Relaxed surfaces of KIrPtAsGe (Imm2)

Miller indices refer to the conventional cell with roughly a = 4.1 Å, b = 4.1 Å, c = 13.5 Å. A slab's termination, or an adsorbate's site, needn't be the most stable one. Unless it was free, the lattice is the bulk crystal's, which may come from another functional.

A (001) slab with C added as an adsorbate (As4CGe4Ir4K4Pt4), relaxed in r2SCAN with the first 17 atoms held:
21
Lattice="5.6774 0 0 0.0296 5.6774 0 0 0 29.2404" pbc="T T F"
K 2.854 2.839 6.9
As 2.839 0 8.481
As 0.015 2.839 8.481
Ir 1.427 1.419 9.901
Pt 4.265 1.419 9.918
Pt 1.442 4.258 9.918
Ir 4.28 4.258 9.901
Ge 0 0 11.374
Ge 2.854 2.839 11.374
K 2.839 0 13.37
K 0.015 2.839 13.37
As 0 0 15.327
As 2.854 2.839 15.327
Ir 4.265 1.419 16.741
Ir 1.442 4.258 16.741
Pt 1.427 1.419 16.758
Pt 4.28 4.258 16.758
Ge 0.016 2.862 18.308
Ge 2.845 5.676 18.308
C 1.489 4.21 18.776
K 5.511 0.168 20.112

A (001) slab with C added as an adsorbate (As4CGe4Ir4K4Pt4), relaxed in r2SCAN with the first 13 atoms held:
21
Lattice="5.6774 0 0 0.0296 5.6774 0 0 0 29.2404" pbc="T T F"
K 0 0 6.885
Ge 2.839 0 8.513
Ge 0.015 2.839 8.513
Pt 1.427 1.419 9.983
Ir 4.265 1.419 9.999
Ir 1.442 4.258 9.999
Pt 4.28 4.258 9.983
As 0 0 11.413
As 2.854 2.839 11.413
K 2.839 0 13.37
K 0.015 2.839 13.37
Ge 0 0 15.366
Ge 2.854 2.839 15.366
Ir 1.424 1.427 16.808
Pt 4.272 1.426 16.8
Pt 1.435 4.252 16.801
Ir 4.283 4.251 16.808
As 2.839 0.001 18.188
As 0.014 2.838 18.334
C 5.69 2.837 20.088
K 2.853 2.836 20.341

A (001) slab with CH3 added as an adsorbate (As4CGe4H3Ir4K4Pt4), relaxed in r2SCAN with the first 17 atoms held:
24
Lattice="5.6774 0 0 0.0296 5.6774 0 0 0 29.2404" pbc="T T F"
K 2.854 2.839 6.9
As 2.839 0 8.481
As 0.015 2.839 8.481
Ir 1.427 1.419 9.901
Pt 4.265 1.419 9.918
Pt 1.442 4.258 9.918
Ir 4.28 4.258 9.901
Ge 0 0 11.374
Ge 2.854 2.839 11.374
K 2.839 0 13.37
K 0.015 2.839 13.37
As 0 0 15.327
As 2.854 2.839 15.327
Ir 4.265 1.419 16.741
Ir 1.442 4.258 16.741
Pt 1.427 1.419 16.758
Pt 4.28 4.258 16.758
Ge 0.022 2.873 18.207
Ge 2.866 5.648 18.194
K 0.004 0.175 19.809
C 2.897 5.123 20.22
H 3.736 4.439 20.377
H 2.027 4.498 20.438
H 2.917 0.281 20.93

A (001) slab with CH3 added as an adsorbate (As4CGe4H3Ir4K4Pt4), relaxed in r2SCAN with the first 13 atoms held:
24
Lattice="5.6774 0 0 0.0296 5.6774 0 0 0 29.2404" pbc="T T F"
K 0 0 6.885
Ge 2.839 0 8.513
Ge 0.015 2.839 8.513
Pt 1.427 1.419 9.983
Ir 4.265 1.419 9.999
Ir 1.442 4.258 9.999
Pt 4.28 4.258 9.983
As 0 0 11.413
As 2.854 2.839 11.413
K 2.839 0 13.37
K 0.015 2.839 13.37
Ge 0 0 15.366
Ge 2.854 2.839 15.366
Ir 1.403 1.418 16.842
Pt 4.26 1.401 16.832
Pt 1.408 4.227 16.806
Ir 4.29 4.22 16.858
As 2.843 5.655 18.206
As 5.676 2.739 18.361
K 2.81 2.866 19.902
H 4.635 0.953 20.359
H 0.707 1.069 20.437
C 5.468 1.661 20.371
H 5.4 2.348 21.223
